Relaxed crystal structures

Cu2MnI4 (I-42m), relaxed in r2SCAN+U+rVV10:
{"group": "I-42m", "cell": {"a": 6.04, "c": 12.002}, "sites": [["Cu", "4d", 0, 0.5, 0.25], ["Mn", "2a", 0, 0, 0], ["I", "8i", 0.2357, 0.2357, 0.3736]]}

MnWI5 (Ama2), relaxed in r2SCAN+U+rVV10:
{"group": "Ama2", "cell": {"a": 6.764, "b": 7.063, "c": 23.122}, "sites": [["W", "4a", 0, 0, 0], ["Mn", "4a", 0, 0, 0.248], ["I", "4b", 0.25, 0.3174, 0.0007], ["I", "4b", 0.25, 0.8284, 0.0828], ["I", "4b", 0.25, 0.8346, 0.9163], ["I", "4b", 0.25, 0.2572, 0.1974], ["I", "4b", 0.25, 0.7887, 0.3134]]}

MnReI6 (P-31m), relaxed in r2SCAN+U+rVV10:
{"group": "P-31m", "cell": {"a": 7.07, "c": 6.743}, "sites": [["Mn", "1a", 0, 0, 0], ["Re", "1b", 0, 0, 0.5], ["I", "6k", 0.3165, 0, 0.2654]]}

MnWI5 (Cmme), relaxed in r2SCAN+U+rVV10:
{"group": "Cmme", "cell": {"a": 23.252, "b": 6.758, "c": 7.13}, "sites": [["W", "4c", 0, 0, 0], ["Mn", "4b", 0.25, 0, 0.5], ["I", "4g", 0, 0.25, 0.3154], ["I", "8n", 0.0831, 0.25, 0.8348], ["I", "8n", 0.1868, 0.25, 0.2841]]}
